Trigonal Ba3Y2MoO9 from first principles

The starting structure is a guess, made by putting other elements into another crystal's structure, and relaxing or resizing it with learned potentials.

VASP relaxed the cell in HSE06, with PBE PAW potentials (O, Y_sv, Mo_sv, Ba_sv_GW), a 520 eV cutoff, Gaussian smearing of 0.02 eV, 25% exact exchange screened at 0.2 1/Å, and energies, forces and stresses corrected to twice the k-points along each axis by r2SCAN's change. That geometry also served for G0W0@r2SCAN (VASP). A copy was also relaxed with r2SCAN (VASP).

Computing times, on virtual CPUs of a shared Intel Xeon server
Method | k-points | One run
HSE06 (VASP) | 3×3×2 | 18 min on 16 CPUs
r2SCAN (VASP) | 5×5×4 | 4.9 min on 2 CPUs
r2SCAN-L (VASP) | 5×5×4 | 7 min on 1 CPU
revTPSS (VASP) | 5×5×4 | 13 min on 1 CPU
B1WC (VASP) | 3×3×2 | 4.5 min on 16 CPUs
G0W0@r2SCAN (VASP) | 3×3×2 | 17 min on 16 CPUs
evGW0@r2SCAN (VASP) | 2×2×2 | 7.6 min on 16 CPUs
One run is the wall time to compute the 15-atom cell from scratch, at fixed geometry with those k-points, plus any analysis of its bands, orbitals and charges, which differs between methods. Semilocal runs correct the energies, forces and stresses of HSE06 (VASP) for a coarse k-mesh, and a single run's time leaves them out.

The G0W0@r2SCAN gap is rough, as its basis and k-mesh aren't fully converged. The HSE06 k-mesh is coarse, which can put its gap about 0.05 eV off.

The crystal is trigonal (P-3m1). Its primitive cell in POSCAR format:
Ba3Y2MoO9
1.0
6.019 0 0
-3.0095 5.2126 0
0 0 7.3416
O Y Mo Ba
9 2 1 3
Direct
0.5 0 0
0 0.5 0
0.5 0.5 0
0.1506 0.8494 0.6489
0.8494 0.1506 0.3511
0.1506 0.3013 0.6489
0.8494 0.6987 0.3511
0.6987 0.8494 0.6489
0.3013 0.1506 0.3511
0.3333 0.6667 0.8286
0.6667 0.3333 0.1714
0 0 0.5
0 0 0
0.3333 0.6667 0.314
0.6667 0.3333 0.686

Property | HSE06 | G0W0@r2SCAN | r2SCAN
Band gap (eV) | 3.29 | 3.62 | 2.22
Formation energy (eV/atom) | −3.041 | n/a | −3.239
Volume per atom (Å³) | 15.36 | n/a | 15.50
Harmonic-mean hole mass (m_e) | n/a | n/a | 1.29

In HSE06 the gap is indirect; the valence edge is mainly O p; the conduction edge is mainly Mo d. The self-consistent evGW0@r2SCAN in the program VASP gives a band gap of 3.91 eV.

At 0 K, the machine-learned potential PET-OMat-S finds it unstable, with imaginary vibration at the zone centre (down to 79i cm⁻¹).